Relaxed crystal structures

Li2MoF6 (P21/c), relaxed in r2SCAN+U:
{"group": "P2_1/n", "cell": {"a": 4.66, "b": 4.66, "c": 9.19, "beta": 91.17}, "sites": [["Mo", "2a", 0, 0, 0], ["Li", "4e", -0.0151, 0.0022, 0.3355], ["F", "4e", 0.2956, 0.2964, 0.0015], ["F", "4e", 0.1978, 0.8049, 0.1595], ["F", "4e", 0.1972, 0.8018, 0.8349]]}

Li3MoF6 (P21/c), relaxed in r2SCAN+U:
{"group": "P2_1/n", "cell": {"a": 5.128, "b": 5.189, "c": 7.87, "beta": 90.99}, "sites": [["Mo", "2a", 0, 0, 0], ["Li", "2d", 0, 0, 0.5], ["Li", "4e", 0.4955, 0.9753, 0.2392], ["F", "4e", 0.1434, 0.1133, 0.2375], ["F", "4e", 0.6571, 0.1775, 0.0665], ["F", "4e", 0.1712, 0.332, 0.9124]]}

Li3MoF6 (R3), relaxed in r2SCAN+U:
{"group": "R3", "cell": {"a": 5.11, "c": 13.922}, "sites": [["Mo", "3a", 0, 0, 0.34], ["Li", "3a", 0, 0, 0.1322], ["Li", "3a", 0, 0, 0.6417], ["Li", "3a", 0, 0, 0.8458], ["F", "9b", 0.3171, 0.0001, 0.2486], ["F", "9b", 0.6897, -0.0048, 0.748]]}

Li3MoF6 (P21/c), relaxed in r2SCAN+U:
{"group": "P2_1/c", "cell": {"a": 5.127, "b": 5.189, "c": 9.317, "beta": 122.41}, "sites": [["Li", "2a", 0, 0, 0], ["Li", "4e", 0.2439, 0.0249, 0.7394], ["Mo", "2d", 0.5, 0, 0.5], ["F", "4e", 0.0905, 0.1775, 0.4333], ["F", "4e", 0.2414, 0.6679, 0.4126], ["F", "4e", 0.4057, 0.1129, 0.2624]]}

Li3MoF5 (Cm), relaxed in r2SCAN+U:
{"group": "Im", "cell": {"a": 7.325, "b": 4.172, "c": 6.749, "beta": 91.93}, "sites": [["Mo", "2a", 0, 0, 0], ["Li", "2a", 0.4258, 0, 0.1884], ["Li", "2a", 0.831, 0, 0.3917], ["Li", "2a", 0.6113, 0, 0.8768], ["F", "2a", 0.5005, 0, 0.4908], ["F", "2a", 0.3613, 0, 0.9254], ["F", "2a", 0.6774, 0, 0.1521], ["F", "2a", 0.095, 0, 0.3001], ["F", "2a", 0.855, 0, 0.719]]}

Li3MoF6 (P-3c1), relaxed in r2SCAN+U:
{"group": "P-3c1", "cell": {"a": 8.828, "c": 9.372}, "sites": [["Mo", "2b", 0, 0, 0], ["Mo", "4d", "1/3", "2/3", 0.2393], ["Li", "6f", 0.3058, 0, 0.25], ["Li", "12g", 0.3415, -0.015, 0.9655], ["F", "12g", 0.1098, 0.235, 0.107], ["F", "12g", 0.4343, 0.8955, 0.12], ["F", "12g", 0.774, 0.5597, 0.1396]]}

Li3MoF6 (R32), relaxed in r2SCAN+U:
{"group": "R32", "cell": {"a": 5.149, "c": 28.12}, "sites": [["Mo", "6c", 0, 0, 0.0494], ["Li", "6c", 0, 0, 0.1819], ["Li", "6c", 0, 0, 0.2895], ["Li", "6c", 0, 0, 0.4589], ["F", "9d", 0.6763, 0, 0], ["F", "18f", 0.3111, -0.0045, 0.252], ["F", "9e", 0.6942, 0, 0.5]]}
